Relaxed structures from a DFT study of Al(NMe2)3 adsorbed on Si(100)-(2×1), with one OH and one H on each dimer, and every OH on the same side of the row

They can include metastable forms and reference structures, such as a clean host or a free molecule. Learned potentials proposed many of the starting structures, and made any amorphous part.

A slab (AlC6H42N3O4Si56), relaxed in r2SCAN+rVV10 with the first 32 atoms held:
112
Lattice="10.8715 0 0 0 10.8715 0 0 0 35" pbc="T T F"
H 0.806 0.806 5.006
H 6.239 0.804 5
H 1.912 1.912 5.006
H 7.35 1.914 5
H 3.524 3.524 5.006
H 8.957 3.522 5
H 4.63 4.63 5.006
H 10.068 4.632 5
H 0.804 6.239 5
H 6.242 6.242 5.006
H 7.348 7.348 5.006
H 1.914 7.35 5
H 3.522 8.957 5
H 8.959 8.959 5.006
H 4.632 10.068 5
H 10.066 10.066 5.006
Si 0 0 5.928
Si 5.436 0 5.928
Si 2.718 2.718 5.928
Si 8.154 2.718 5.928
Si 0 5.436 5.928
Si 5.436 5.436 5.928
Si 2.718 8.154 5.928
Si 8.154 8.154 5.928
Si 4.077 1.359 7.287
Si 9.513 1.359 7.287
Si 1.359 4.077 7.287
Si 6.795 4.077 7.287
Si 4.077 6.795 7.287
Si 9.513 6.795 7.287
Si 1.359 9.513 7.287
Si 6.795 9.513 7.287
Si 8.13 0.02 8.646
Si 5.454 2.684 8.64
Si 10.851 2.744 8.646
Si 8.188 5.42 8.643
Si 2.69 5.456 8.642
Si 0.007 8.13 8.646
Si 5.414 8.181 8.642
Si 2.743 10.864 8.645
Si 1.367 1.376 9.931
Si 4.056 4.051 9.91
Si 6.817 6.817 9.914
Si 9.499 9.509 9.937
Si 6.793 1.353 10.082
Si 9.523 4.086 10.085
Si 1.338 6.782 10.073
Si 4.085 9.528 10.074
Si 5.479 5.388 11.159
Si 0.024 10.856 11.218
Si 2.704 2.732 11.294
Si 8.135 8.171 11.298
Si 2.699 8.163 11.425
Si 5.44 0.001 11.502
Si 8.174 2.705 11.458
Si 0.008 5.428 11.517
Si 4.164 6.704 12.554
Si 9.627 1.292 12.673
Si 3.997 1.415 12.748
Si 6.737 4.13 12.693
Si 1.303 9.578 12.717
Si 1.387 3.978 12.833
Si 9.443 6.87 12.758
Si 6.848 9.471 12.827
Si 3.291 4.951 13.836
Si 4.957 3.212 13.927
Si 7.621 5.932 13.921
Si 5.868 7.587 13.887
Si 10.368 8.687 13.938
Si 2.21 0.482 13.959
Si 8.694 10.439 13.966
Si 0.441 2.159 14.108
H 2.618 0.019 15.321
H 5.343 2.908 15.334
H 7.89 5.564 15.345
H 0.335 5.759 15.338
H 10.749 8.353 15.344
O 3.088 5.683 15.425
O 5.072 7.701 15.378
O 8.382 0.114 15.501
H 3.706 6.45 15.523
O 10.817 2.429 15.59
H 8.992 0.816 15.78
H 5.533 8.083 16.131
H 0.603 3.602 16.347
H 9.824 5.225 16.307
C 10.865 5.547 16.352
H 2.289 7.908 16.582
H 3.932 1.643 16.88
N 0.823 4.477 16.944
H 0.07 6.458 16.948
H 2.239 2.116 17.04
Al 2.67 5.027 17.128
C 3.225 2.215 17.501
H 5.704 3.203 17.551
N 3.623 3.601 17.617
C 2.534 7.878 17.647
H 3.377 8.569 17.808
N 2.841 6.535 18.09
C 4.956 3.728 18.166
H 10.136 3.808 18.207
H 5.253 4.779 18.227
H 1.674 8.306 18.188
C 0.304 4.131 18.289
H 3.191 1.715 18.483
H 0.897 3.319 18.709
H 0.368 5.001 18.945
H 5.022 3.303 19.18
C 3.147 6.508 19.504
H 4.027 7.125 19.744
H 3.357 5.489 19.836
H 2.315 6.895 20.114

A slab (AlC6H42N3O4Si56), relaxed in r2SCAN+rVV10 with the first 32 atoms held:
112
Lattice="10.8715 0 0 0 10.8715 0 0 0 35" pbc="T T F"
H 0.806 0.806 5.006
H 6.239 0.804 5
H 1.912 1.912 5.006
H 7.35 1.914 5
H 3.524 3.524 5.006
H 8.957 3.522 5
H 4.63 4.63 5.006
H 10.068 4.632 5
H 0.804 6.239 5
H 6.242 6.242 5.006
H 7.348 7.348 5.006
H 1.914 7.35 5
H 3.522 8.957 5
H 8.959 8.959 5.006
H 4.632 10.068 5
H 10.066 10.066 5.006
Si 0 0 5.928
Si 5.436 0 5.928
Si 2.718 2.718 5.928
Si 8.154 2.718 5.928
Si 0 5.436 5.928
Si 5.436 5.436 5.928
Si 2.718 8.154 5.928
Si 8.154 8.154 5.928
Si 4.077 1.359 7.287
Si 9.513 1.359 7.287
Si 1.359 4.077 7.287
Si 6.795 4.077 7.287
Si 4.077 6.795 7.287
Si 9.513 6.795 7.287
Si 1.359 9.513 7.287
Si 6.795 9.513 7.287
Si 8.128 0.021 8.645
Si 5.457 2.687 8.64
Si 10.853 2.744 8.647
Si 8.187 5.416 8.644
Si 2.691 5.455 8.642
Si 0.01 8.132 8.646
Si 5.415 8.18 8.642
Si 2.74 10.86 8.646
Si 1.364 1.372 9.935
Si 4.062 4.056 9.911
Si 6.81 6.807 9.913
Si 9.498 9.509 9.931
Si 6.796 1.358 10.083
Si 9.524 4.083 10.088
Si 1.34 6.782 10.074
Si 4.081 9.522 10.074
Si 5.466 5.398 11.179
Si 0.008 10.862 11.225
Si 2.72 2.723 11.285
Si 8.146 8.154 11.279
Si 2.7 8.154 11.435
Si 5.44 0.001 11.489
Si 8.172 2.712 11.47
Si 0.005 5.431 11.517
Si 4.155 6.703 12.598
Si 9.608 1.288 12.706
Si 6.735 4.141 12.7
Si 1.29 9.571 12.704
Si 4.011 1.413 12.752
Si 1.421 3.996 12.806
Si 9.439 6.865 12.766
Si 6.851 9.456 12.777
Si 2.218 0.463 13.943
Si 4.974 3.204 13.942
Si 3.302 4.934 13.886
Si 7.61 5.946 13.935
Si 5.868 7.618 13.899
Si 10.369 8.68 13.945
Si 0.491 2.174 14.025
Si 8.665 10.402 13.961
H 5.378 2.904 15.344
H 10.759 8.35 15.348
H 2.585 10.865 15.309
H 7.882 5.58 15.357
H 0.429 5.855 15.446
O 5.109 7.83 15.378
O 10.86 2.492 15.538
O 3.056 5.564 15.484
O 8.225 10.859 15.495
H 3.483 6.431 15.627
H 8.796 0.649 15.902
H 9.873 4.981 16.017
H 0.449 3.266 16.087
H 5.588 8.244 16.103
C 10.808 5.454 16.335
H 3.97 1.605 16.599
H 2.267 2.095 16.597
N 0.798 4.479 16.998
H 10.545 6.304 16.98
C 3.178 2.084 17.199
Al 2.598 4.895 17.239
N 3.54 3.413 17.625
H 5.059 6.397 17.799
H 5.609 3.03 17.901
H 10.065 3.455 17.928
H 2.992 1.415 18.057
N 2.984 6.415 18.143
C 0.133 3.952 18.197
H 4.384 7.999 18.156
C 4.31 6.924 18.398
C 4.722 3.381 18.455
H 1.985 8.221 18.62
H 0.777 3.219 18.687
H 0.993 6.762 18.718
H 4.947 4.368 18.86
H 10.767 4.741 18.922
C 1.995 7.155 18.897
H 4.593 2.698 19.309
H 4.605 6.825 19.456
H 2.179 7.108 19.982

A slab (AlC6H42N3O4Si56), relaxed in r2SCAN+rVV10 with the first 32 atoms held:
112
Lattice="10.8715 0 0 0 10.8715 0 0 0 35" pbc="T T F"
H 0.806 0.806 5.006
H 6.239 0.804 5
H 1.912 1.912 5.006
H 7.35 1.914 5
H 3.524 3.524 5.006
H 8.957 3.522 5
H 4.63 4.63 5.006
H 10.068 4.632 5
H 0.804 6.239 5
H 6.242 6.242 5.006
H 7.348 7.348 5.006
H 1.914 7.35 5
H 3.522 8.957 5
H 8.959 8.959 5.006
H 4.632 10.068 5
H 10.066 10.066 5.006
Si 0 0 5.928
Si 5.436 0 5.928
Si 2.718 2.718 5.928
Si 8.154 2.718 5.928
Si 0 5.436 5.928
Si 5.436 5.436 5.928
Si 2.718 8.154 5.928
Si 8.154 8.154 5.928
Si 4.077 1.359 7.287
Si 9.513 1.359 7.287
Si 1.359 4.077 7.287
Si 6.795 4.077 7.287
Si 4.077 6.795 7.287
Si 9.513 6.795 7.287
Si 1.359 9.513 7.287
Si 6.795 9.513 7.287
Si 8.132 0.024 8.643
Si 5.452 2.705 8.646
Si 10.848 2.741 8.645
Si 8.174 5.415 8.644
Si 2.694 5.459 8.645
Si 0.027 8.128 8.642
Si 5.413 8.176 8.644
Si 2.739 10.849 8.641
Si 1.36 1.359 9.92
Si 4.069 4.083 9.934
Si 6.789 6.791 9.925
Si 9.519 9.511 9.913
Si 6.797 1.369 10.072
Si 9.512 4.08 10.079
Si 1.358 6.79 10.085
Si 4.074 9.511 10.076
Si 2.715 2.71 11.249
Si 8.173 8.14 11.227
Si 0.01 10.861 11.236
Si 5.433 5.439 11.259
Si 5.437 0.008 11.457
Si 8.157 2.721 11.477
Si 0.008 5.42 11.486
Si 2.726 8.142 11.479
Si 9.598 1.292 12.712
Si 4.019 1.427 12.723
Si 1.424 3.986 12.745
Si 6.721 4.141 12.735
Si 9.444 6.849 12.731
Si 6.872 9.445 12.678
Si 1.306 9.577 12.723
Si 4.138 6.721 12.757
Si 2.228 0.501 13.928
Si 4.927 3.22 13.948
Si 7.622 5.958 13.93
Si 5.941 7.689 13.932
Si 10.356 8.672 13.907
Si 8.641 10.38 13.914
Si 0.496 2.189 13.991
Si 3.199 4.926 13.987
H 2.607 0.131 15.328
H 5.307 2.829 15.342
H 10.687 8.337 15.337
H 7.936 5.626 15.351
O 10.862 2.449 15.529
O 2.745 5.335 15.479
O 5.556 8.188 15.478
O 8.133 10.756 15.461
H 2.879 7.949 15.741
H 10.439 5.601 15.823
H 6.121 8.895 15.809
H 8.651 0.571 15.896
H 0.391 3.176 16.107
H 9.421 4.382 16.57
H 0.807 7.385 16.654
C 10.225 5.099 16.773
C 2.692 8.122 16.798
H 4.98 5.144 16.906
H 2.419 9.167 16.957
Al 2.155 5.297 17.089
N 0.541 4.418 17.274
N 1.613 7.219 17.26
H 3.605 7.889 17.345
H 9.817 5.847 17.474
C 4.836 4.963 17.973
H 10.324 2.865 18.197
H 5.297 3.991 18.212
N 3.429 4.995 18.317
C 0.217 3.613 18.443
H 5.407 5.732 18.519
C 1.21 7.537 18.644
H 0.859 8.568 18.722
H 1.104 3.084 18.795
H 0.418 6.858 18.961
H 10.694 4.215 19.279
H 2.075 7.4 19.293
C 3.232 4.798 19.732
H 2.175 4.857 20
H 3.601 3.816 20.072
H 3.767 5.555 20.331

A slab (AlC6H42N3O4Si56), relaxed in r2SCAN+rVV10 with the first 32 atoms held:
112
Lattice="10.8715 0 0 0 10.8715 0 0 0 35" pbc="T T F"
H 0.806 0.806 5.006
H 6.239 0.804 5
H 1.912 1.912 5.006
H 7.35 1.914 5
H 3.524 3.524 5.006
H 8.957 3.522 5
H 4.63 4.63 5.006
H 10.068 4.632 5
H 0.804 6.239 5
H 6.242 6.242 5.006
H 7.348 7.348 5.006
H 1.914 7.35 5
H 3.522 8.957 5
H 8.959 8.959 5.006
H 4.632 10.068 5
H 10.066 10.066 5.006
Si 0 0 5.928
Si 5.436 0 5.928
Si 2.718 2.718 5.928
Si 8.154 2.718 5.928
Si 0 5.436 5.928
Si 5.436 5.436 5.928
Si 2.718 8.154 5.928
Si 8.154 8.154 5.928
Si 4.077 1.359 7.287
Si 9.513 1.359 7.287
Si 1.359 4.077 7.287
Si 6.795 4.077 7.287
Si 4.077 6.795 7.287
Si 9.513 6.795 7.287
Si 1.359 9.513 7.287
Si 6.795 9.513 7.287
Si 8.133 0.026 8.641
Si 5.458 2.707 8.646
Si 10.847 2.739 8.644
Si 8.175 5.405 8.64
Si 2.7 5.461 8.647
Si 0.033 8.134 8.644
Si 5.409 8.173 8.642
Si 2.728 10.849 8.645
Si 1.345 1.356 9.93
Si 4.083 4.091 9.935
Si 6.781 6.774 9.911
Si 9.529 9.525 9.913
Si 6.8 1.368 10.074
Si 9.515 4.077 10.082
Si 1.372 6.801 10.088
Si 4.058 9.5 10.074
Si 2.727 2.708 11.225
Si 8.185 8.117 11.178
Si 10.866 0.001 11.277
Si 5.438 5.441 11.285
Si 5.419 0 11.434
Si 8.159 2.719 11.488
Si 0.019 5.43 11.469
Si 2.725 8.149 11.517
Si 6.874 9.421 12.597
Si 4.009 1.418 12.704
Si 1.456 4.007 12.706
Si 9.455 6.86 12.7
Si 9.572 1.304 12.774
Si 6.731 4.131 12.751
Si 4.141 6.715 12.806
Si 1.287 9.584 12.764
Si 2.217 0.526 13.944
Si 4.937 3.181 13.942
Si 7.694 5.923 13.941
Si 6.024 7.653 13.887
Si 10.329 8.665 13.934
Si 8.588 10.339 13.894
Si 0.513 2.249 13.96
Si 3.211 4.893 14.024
H 2.606 0.195 15.348
H 5.304 2.711 15.308
H 8.098 5.624 15.343
H 10.604 8.3 15.355
O 7.831 10.561 15.372
O 0.071 2.704 15.494
O 2.707 5.211 15.538
O 5.779 8.282 15.485
H 3.152 8.572 15.457
H 6.196 9.155 15.626
H 0.64 3.366 15.903
H 1.726 7.701 16.037
H 8.305 0.125 16.087
H 3.173 5.98 16.085
C 2.666 8.171 16.349
H 6.687 4.315 16.592
H 4.983 4.801 16.619
N 3.53 7.191 17.003
H 2.411 9.02 16.999
C 5.905 4.796 17.204
Al 5.329 7.61 17.238
N 6.271 6.127 17.617
H 7.781 9.142 17.729
H 8.344 5.744 17.865
H 1.934 6.15 17.931
H 5.737 4.13 18.068
N 5.719 9.129 18.142
C 2.87 6.655 18.201
H 7.104 10.725 18.161
C 7.466 6.102 18.429
C 7.048 9.642 18.37
H 4.731 0.035 18.733
H 3.521 5.927 18.689
H 7.699 7.093 18.82
H 3.745 9.441 18.792
H 2.624 7.441 18.928
C 4.751 9.828 18.959
H 7.35 5.427 19.292
H 7.381 9.511 19.413
H 4.968 9.732 20.036

A slab (AlC6H42N3O4Si56), relaxed in r2SCAN+rVV10 with the first 32 atoms held:
112
Lattice="10.8715 0 0 0 10.8715 0 0 0 35" pbc="T T F"
H 0.806 0.806 5.006
H 6.239 0.804 5
H 1.912 1.912 5.006
H 7.35 1.914 5
H 3.524 3.524 5.006
H 8.957 3.522 5
H 4.63 4.63 5.006
H 10.068 4.632 5
H 0.804 6.239 5
H 6.242 6.242 5.006
H 7.348 7.348 5.006
H 1.914 7.35 5
H 3.522 8.957 5
H 8.959 8.959 5.006
H 4.632 10.068 5
H 10.066 10.066 5.006
Si 0 0 5.928
Si 5.436 0 5.928
Si 2.718 2.718 5.928
Si 8.154 2.718 5.928
Si 0 5.436 5.928
Si 5.436 5.436 5.928
Si 2.718 8.154 5.928
Si 8.154 8.154 5.928
Si 4.077 1.359 7.287
Si 9.513 1.359 7.287
Si 1.359 4.077 7.287
Si 6.795 4.077 7.287
Si 4.077 6.795 7.287
Si 9.513 6.795 7.287
Si 1.359 9.513 7.287
Si 6.795 9.513 7.287
Si 8.129 0.022 8.644
Si 5.457 2.688 8.64
Si 10.853 2.744 8.647
Si 8.186 5.416 8.644
Si 2.691 5.455 8.642
Si 0.011 8.131 8.645
Si 5.415 8.18 8.642
Si 2.74 10.86 8.646
Si 1.364 1.372 9.935
Si 4.062 4.056 9.912
Si 6.81 6.807 9.913
Si 9.499 9.509 9.929
Si 6.797 1.359 10.082
Si 9.524 4.083 10.088
Si 1.34 6.782 10.074
Si 4.081 9.522 10.074
Si 5.466 5.399 11.18
Si 0.008 10.861 11.225
Si 2.719 2.723 11.285
Si 8.148 8.155 11.276
Si 2.701 8.154 11.435
Si 5.441 0.003 11.487
Si 8.171 2.713 11.471
Si 0.005 5.431 11.516
Si 4.155 6.705 12.6
Si 9.608 1.288 12.706
Si 6.735 4.143 12.703
Si 1.29 9.571 12.704
Si 4.012 1.415 12.752
Si 1.419 3.996 12.805
Si 9.439 6.866 12.763
Si 6.854 9.457 12.771
Si 2.219 0.463 13.941
Si 4.972 3.207 13.944
Si 3.298 4.937 13.886
Si 7.61 5.949 13.935
Si 5.87 7.624 13.895
Si 10.37 8.679 13.945
Si 0.492 2.172 14.025
Si 8.666 10.401 13.959
H 5.378 2.903 15.345
H 10.759 8.345 15.348
H 2.586 10.867 15.309
H 7.885 5.587 15.356
O 5.117 7.855 15.374
O 10.861 2.482 15.54
O 3.036 5.569 15.481
H 0.383 5.835 15.471
O 8.222 10.856 15.493
H 3.442 6.446 15.623
H 8.794 0.645 15.903
H 0.45 3.254 16.093
H 9.848 4.94 16.06
H 5.595 8.295 16.083
C 10.781 5.425 16.367
H 3.968 1.607 16.6
H 2.262 2.084 16.637
N 0.794 4.458 17.013
H 10.516 6.269 17.018
C 3.189 2.089 17.214
Al 2.59 4.899 17.238
N 3.553 3.426 17.61
H 5.631 3.056 17.83
H 5.026 6.458 17.757
H 10.091 3.398 17.954
H 3.033 1.432 18.087
N 2.957 6.428 18.135
H 4.324 8.039 18.145
C 0.152 3.912 18.216
C 4.76 3.415 18.405
C 4.277 6.961 18.375
H 0.815 3.19 18.696
H 0.969 6.734 18.743
H 1.938 8.209 18.657
H 4.994 4.41 18.783
H 10.777 4.693 18.947
C 1.967 7.139 18.914
H 4.66 2.748 19.275
H 4.591 6.854 19.427
H 2.166 7.077 19.997

A slab (AlC6H42N3O4Si56), relaxed in r2SCAN+rVV10 with the first 32 atoms held:
112
Lattice="10.8715 0 0 0 10.8715 0 0 0 35" pbc="T T F"
H 0.806 0.806 5.006
H 6.239 0.804 5
H 1.912 1.912 5.006
H 7.35 1.914 5
H 3.524 3.524 5.006
H 8.957 3.522 5
H 4.63 4.63 5.006
H 10.068 4.632 5
H 0.804 6.239 5
H 6.242 6.242 5.006
H 7.348 7.348 5.006
H 1.914 7.35 5
H 3.522 8.957 5
H 8.959 8.959 5.006
H 4.632 10.068 5
H 10.066 10.066 5.006
Si 0 0 5.928
Si 5.436 0 5.928
Si 2.718 2.718 5.928
Si 8.154 2.718 5.928
Si 0 5.436 5.928
Si 5.436 5.436 5.928
Si 2.718 8.154 5.928
Si 8.154 8.154 5.928
Si 4.077 1.359 7.287
Si 9.513 1.359 7.287
Si 1.359 4.077 7.287
Si 6.795 4.077 7.287
Si 4.077 6.795 7.287
Si 9.513 6.795 7.287
Si 1.359 9.513 7.287
Si 6.795 9.513 7.287
Si 8.133 0.022 8.646
Si 5.457 2.697 8.647
Si 10.849 2.741 8.643
Si 8.18 5.413 8.639
Si 2.694 5.458 8.645
Si 0.019 8.133 8.648
Si 5.415 8.177 8.641
Si 2.739 10.851 8.639
Si 1.356 1.355 9.917
Si 4.07 4.075 9.927
Si 6.803 6.797 9.912
Si 9.511 9.514 9.933
Si 6.8 1.36 10.082
Si 9.513 4.078 10.078
Si 1.353 6.79 10.082
Si 4.076 9.515 10.071
Si 2.713 2.701 11.243
Si 5.456 5.431 11.224
Si 0.01 10.868 11.249
Si 8.161 8.14 11.251
Si 8.168 2.715 11.48
Si 0.001 5.422 11.487
Si 2.721 8.153 11.463
Si 5.439 10.866 11.47
Si 9.602 1.294 12.739
Si 4.013 1.416 12.72
Si 1.421 3.982 12.734
Si 6.73 4.139 12.717
Si 4.155 6.722 12.688
Si 9.444 6.851 12.744
Si 6.858 9.434 12.726
Si 1.301 9.575 12.728
Si 2.229 0.493 13.943
Si 4.93 3.218 13.915
Si 3.226 4.941 13.905
Si 7.628 5.94 13.939
Si 5.915 7.645 13.948
Si 10.363 8.666 13.932
Si 8.646 10.374 13.938
Si 0.51 2.2 14.014
H 2.612 0.101 15.338
H 5.308 2.842 15.312
H 10.716 8.327 15.347
O 2.82 5.441 15.384
H 7.952 5.583 15.354
O 5.448 8.057 15.514
O 8.143 10.762 15.484
O 0.026 2.502 15.562
H 0.184 5.755 15.654
H 8.677 0.561 15.922
H 5.958 8.793 15.87
H 0.483 3.19 16.117
H 2.316 7.775 16.136
H 9.793 4.766 16.399
C 10.678 5.378 16.608
Al 2.606 4.95 17.02
H 10.338 6.242 17.202
C 2.345 7.824 17.222
H 4.008 1.707 17.282
N 0.832 4.599 17.291
H 4.124 6.884 17.291
H 5.759 3.319 17.468
H 2.729 8.798 17.534
H 2.335 2.155 17.629
H 1.338 7.689 17.616
N 3.212 6.732 17.728
N 3.707 3.744 17.774
H 5.4 5.002 17.825
C 3.372 2.344 17.918
C 5.102 3.975 18.061
H 10.36 3.377 18.378
C 0.321 4.075 18.547
H 3.502 1.993 18.956
H 1.104 3.542 19.09
H 5.348 3.793 19.122
H 10.81 4.874 19.202
C 3.358 6.803 19.195
H 4.035 6.021 19.532
H 3.733 7.781 19.505
H 2.381 6.637 19.648

A slab (AlC6H42N3O4Si56), relaxed in r2SCAN+rVV10 with the first 32 atoms held:
112
Lattice="10.8715 0 0 0 10.8715 0 0 0 35" pbc="T T F"
H 0.806 0.806 5.006
H 6.239 0.804 5
H 1.912 1.912 5.006
H 7.35 1.914 5
H 3.524 3.524 5.006
H 8.957 3.522 5
H 4.63 4.63 5.006
H 10.068 4.632 5
H 0.804 6.239 5
H 6.242 6.242 5.006
H 7.348 7.348 5.006
H 1.914 7.35 5
H 3.522 8.957 5
H 8.959 8.959 5.006
H 4.632 10.068 5
H 10.066 10.066 5.006
Si 0 0 5.928
Si 5.436 0 5.928
Si 2.718 2.718 5.928
Si 8.154 2.718 5.928
Si 0 5.436 5.928
Si 5.436 5.436 5.928
Si 2.718 8.154 5.928
Si 8.154 8.154 5.928
Si 4.077 1.359 7.287
Si 9.513 1.359 7.287
Si 1.359 4.077 7.287
Si 6.795 4.077 7.287
Si 4.077 6.795 7.287
Si 9.513 6.795 7.287
Si 1.359 9.513 7.287
Si 6.795 9.513 7.287
Si 8.132 0.022 8.644
Si 5.457 2.695 8.641
Si 10.85 2.742 8.643
Si 8.17 5.423 8.646
Si 2.695 5.459 8.645
Si 0.02 8.132 8.643
Si 5.412 8.177 8.645
Si 2.745 10.846 8.642
Si 1.366 1.358 9.914
Si 4.078 4.076 9.919
Si 6.787 6.801 9.934
Si 9.508 9.508 9.924
Si 6.792 1.358 10.076
Si 9.515 4.086 10.072
Si 1.358 6.798 10.079
Si 4.076 9.508 10.085
Si 2.728 2.708 11.237
Si 5.433 5.427 11.247
Si 0.02 10.857 11.227
Si 8.152 8.156 11.259
Si 8.155 2.725 11.458
Si 0.003 5.439 11.478
Si 2.726 8.138 11.485
Si 5.445 10.861 11.479
Si 9.59 1.29 12.679
Si 4.024 1.423 12.724
Si 1.444 4.01 12.713
Si 6.737 4.145 12.723
Si 4.142 6.703 12.741
Si 9.439 6.859 12.736
Si 1.291 9.566 12.73
Si 6.857 9.44 12.756
Si 2.203 0.517 13.908
Si 0.488 2.225 13.915
Si 4.945 3.22 13.929
Si 7.643 5.939 13.948
Si 10.342 8.674 13.931
Si 8.66 10.405 13.933
Si 3.214 4.909 13.99
Si 5.915 7.645 13.982
H 2.535 0.179 15.337
H 5.324 2.85 15.329
H 8.021 5.548 15.342
H 10.662 8.339 15.351
O 8.273 0.034 15.479
O 10.851 2.6 15.462
O 2.707 5.175 15.527
O 5.453 8.059 15.471
H 5.56 10.673 15.723
H 8.837 0.742 15.809
H 0.495 3.288 15.896
H 2.266 8.315 15.876
H 3.115 5.895 16.108
H 1.272 7.082 16.632
H 3.514 10.095 16.681
C 2.076 7.802 16.825
C 5.397 10.842 16.785
H 7.707 7.886 16.863
H 5.121 1.014 16.953
Al 4.884 8.014 17.088
N 3.279 7.125 17.293
N 4.333 9.933 17.268
H 6.323 10.614 17.311
H 1.678 8.54 17.542
C 7.581 7.7 17.931
H 2.227 5.547 18.219
H 8.053 6.732 18.16
N 6.179 7.719 18.297
C 2.986 6.303 18.459
H 8.153 8.473 18.471
H 3.603 0.404 18.749
C 3.959 10.247 18.662
H 3.886 5.782 18.789
H 3.178 9.563 18.994
H 2.599 6.89 19.308
H 4.838 10.114 19.291
C 6.004 7.517 19.714
H 6.384 6.537 20.047
H 4.95 7.569 19.997
H 6.542 8.277 20.306
